Relaxed structures: Fm-3m NaBr(100) on I4/mcm KN3(001)

2 cells of NaBr(100) on 1 of KN3(001), with [010] along [010]; the film is strained by +2.9% and +2.9% in the plane and −0.9% along its normal. The learned potential PET-MAD placed the film on the substrate, for up to three pairs of terminations. DFT then relaxed up to 6 Å on each side of the interface, with the rest of the substrate held and the rest of the film rigid, and the same atoms of each slab alone.

The interface (14 Br, 12 K, 36 N and 14 Na atoms), relaxed in r2SCAN+rVV10:
76
Lattice="6.0584 0 0 0 6.0584 0 0 0 53.76" pbc="T T F"
N 0.84 2.202 6.899
N 0.008 3.033 6.891
N 5.23 3.86 6.886
K 6.056 0.003 8.312
K 3.036 3.035 8.315
N 5.229 2.196 10.027
N 6.057 3.029 10.023
N 0.827 3.861 10.023
N 3.033 0.002 10.116
N 2.201 0.833 10.112
N 3.862 5.228 10.105
K 0 0.005 11.828
K 3.028 3.033 11.83
N 3.029 0 13.572
N 3.865 0.836 13.572
N 0.836 2.193 13.572
N 0 3.029 13.572
N 5.223 3.865 13.572
N 2.193 5.223 13.572
K 0 0 15.299
K 3.029 3.029 15.299
N 3.029 0 17.025
N 2.193 0.836 17.025
N 5.223 2.193 17.025
N 0 3.029 17.025
N 0.836 3.865 17.025
N 3.865 5.223 17.025
K 0 0 18.752
K 3.029 3.029 18.752
N 3.029 0 20.479
N 3.865 0.836 20.479
N 0.836 2.193 20.479
N 0 3.029 20.479
N 5.223 3.865 20.479
N 2.193 5.223 20.479
K 0.002 0 22.221
K 3.031 3.03 22.221
N 5.229 2.195 23.946
N 0.001 3.027 23.942
N 0.833 3.86 23.945
N 3.035 0 23.963
N 2.204 0.831 23.963
N 3.867 5.227 23.967
K 3.02 3.037 25.72
K 0.017 6.047 25.728
N 3.068 0.032 27.019
N 3.894 0.862 27.031
N 2.241 5.259 27.028
Br 1.443 1.681 29.262
Br 4.713 4.474 29.267
Na 4.541 1.513 29.353
Na 1.615 4.64 29.361
Br 4.566 1.539 32.236
Na 1.537 1.592 32.206
Br 1.591 4.621 32.239
Na 4.62 4.569 32.207
Br 1.563 1.565 35.146
Na 4.592 1.565 35.146
Na 1.563 4.595 35.146
Br 4.592 4.595 35.146
Na 1.563 1.565 38.064
Br 4.592 1.565 38.064
Br 1.563 4.595 38.064
Na 4.592 4.595 38.064
Br 1.563 1.565 40.982
Na 4.592 1.565 40.982
Na 1.563 4.595 40.982
Br 4.592 4.595 40.982
Na 1.576 1.572 43.923
Br 4.593 1.564 43.887
Br 1.563 4.593 43.887
Na 4.605 4.601 43.923
Na 4.597 1.566 46.759
Na 1.568 4.595 46.759
Br 1.566 1.563 46.878
Br 4.596 4.592 46.878

The strained slab of Fm-3m NaBr(100) alone (14 Br and 14 Na atoms), relaxed in r2SCAN+rVV10:
28
Lattice="6.0584 0 0 0 6.0584 0 0 0 30.72" pbc="T T F"
Br 1.567 1.569 6.545
Br 4.598 4.6 6.546
Na 4.6 1.577 6.655
Na 1.572 4.61 6.668
Na 1.566 1.565 9.498
Br 4.593 1.564 9.535
Br 1.567 4.595 9.536
Na 4.594 4.595 9.496
Br 1.561 1.568 12.443
Na 4.591 1.568 12.443
Na 1.561 4.597 12.443
Br 4.591 4.597 12.443
Na 1.561 1.568 15.361
Br 4.591 1.568 15.361
Br 1.561 4.597 15.361
Na 4.591 4.597 15.361
Br 1.561 1.568 18.279
Na 4.591 1.568 18.279
Na 1.561 4.597 18.279
Br 4.591 4.597 18.279
Na 1.574 1.574 21.221
Br 4.591 1.566 21.185
Br 1.562 4.596 21.185
Na 4.604 4.603 21.221
Na 4.596 1.568 24.056
Na 1.566 4.598 24.056
Br 1.565 1.565 24.175
Br 4.594 4.594 24.175
